Relaxed point defects in ZrTi3N4 (R-3m)

Each is one defect in a periodic cell, named by the atoms that it adds and removes. Nearby atoms may have rearranged, and its site needn't be the most stable one. Unless it was free, the lattice is the bulk crystal's, which may come from another functional.

One N vacancy (N47Ti36Zr12), relaxed in r2SCAN:
95
Lattice="9.171 5.2949 0 0 -10.5897 0 3.057 -3.5299 -10.0047" pbc="T T T"
Zr 4.577 -11.476 -10.003
Zr 3.054 -8.821 -9.999
Zr 4.582 -6.166 -10.001
Zr 7.647 -6.179 -9.997
Zr 10.709 -6.186 -10.003
Zr 3.058 -3.53 -9.989
Zr 7.64 -0.883 -9.999
Zr 10.701 -0.874 -10.002
N 3.058 -12.366 -8.587
N 4.586 -9.705 -8.601
N 7.642 -9.705 -8.603
N 3.059 -7.069 -8.606
N 6.114 -7.06 -8.604
N 9.164 -7.058 -8.611
N 4.578 -4.406 -8.583
N 7.64 -4.411 -8.604
N 10.695 -4.413 -8.604
N 6.122 -1.758 -8.608
N 9.169 -1.767 -8.605
N 10.712 0.887 -8.585
Ti 10.632 -7.903 -7.462
Ti 3.055 -5.372 -7.463
Ti 4.651 -2.611 -7.462
Ti 3.056 -10.594 -7.425
Ti 6.102 -10.597 -7.413
Ti 4.589 -7.932 -7.41
Ti 7.652 -7.946 -7.406
Ti 6.108 -5.296 -7.418
Ti 9.181 -5.301 -7.412
Ti 7.636 -2.656 -7.412
Ti 10.699 -2.635 -7.414
Ti 9.175 0.006 -7.426
N 3.057 -8.825 -6.206
N 6.113 -8.826 -6.209
N 4.581 -6.171 -6.208
N 7.644 -6.177 -6.206
N 10.706 -6.182 -6.206
N 6.106 -3.53 -6.208
N 9.172 -3.529 -6.206
N 4.582 -0.89 -6.206
N 7.642 -0.883 -6.206
N 10.7 -0.874 -6.208
N 9.179 1.763 -6.206
Ti 4.586 -9.718 -5.005
Ti 3.058 -7.055 -4.995
Ti 6.107 -7.056 -5.009
Ti 9.179 -7.059 -5.003
Ti 4.657 -4.453 -4.956
Ti 7.636 -4.409 -5.013
Ti 10.695 -4.421 -5.01
Ti 6.109 -1.77 -4.994
Ti 9.181 -1.759 -5.008
Ti 3.059 -1.685 -4.957
Ti 10.631 0.844 -4.956
Ti 7.647 0.89 -5.007
N 3.055 -10.582 -3.795
N 1.528 -7.944 -3.801
N 4.588 -7.942 -3.799
N 7.645 -7.942 -3.8
N 3.056 -5.284 -3.811
N 6.12 -5.297 -3.793
N 9.171 -5.296 -3.8
N 1.536 -2.652 -3.813
N 4.576 -2.651 -3.812
N 7.643 -2.648 -3.801
N 6.116 0.001 -3.798
N 9.166 -0.005 -3.795
Ti 3.059 -8.835 -2.593
Ti 1.543 -6.174 -2.589
Ti 4.569 -6.173 -2.591
Ti 7.631 -6.173 -2.598
Ti 3.059 -3.531 -2.618
Ti 6.1 -3.517 -2.584
Ti 9.172 -3.53 -2.584
Ti 1.528 -0.897 -2.589
Ti 4.593 -0.895 -2.591
Ti 7.65 -0.874 -2.599
Ti 6.111 1.763 -2.583
Ti 9.184 1.768 -2.586
N 1.523 -9.711 -1.402
N 3.054 -7.069 -1.4
N 6.106 -7.063 -1.401
N 1.533 -4.406 -1.4
N 4.584 -4.412 -1.398
N 7.646 -4.414 -1.403
N 3.063 -1.775 -1.397
N 6.125 -1.762 -1.4
N 9.173 -1.757 -1.4
N 4.583 0.879 -1.398
N 7.643 0.887 -1.402
N 9.162 3.54 -1.404
Zr 3.056 -5.293 0
Zr 6.129 -5.302 0
Zr 3.045 0.002 0.001
Zr 6.114 0 -0.003
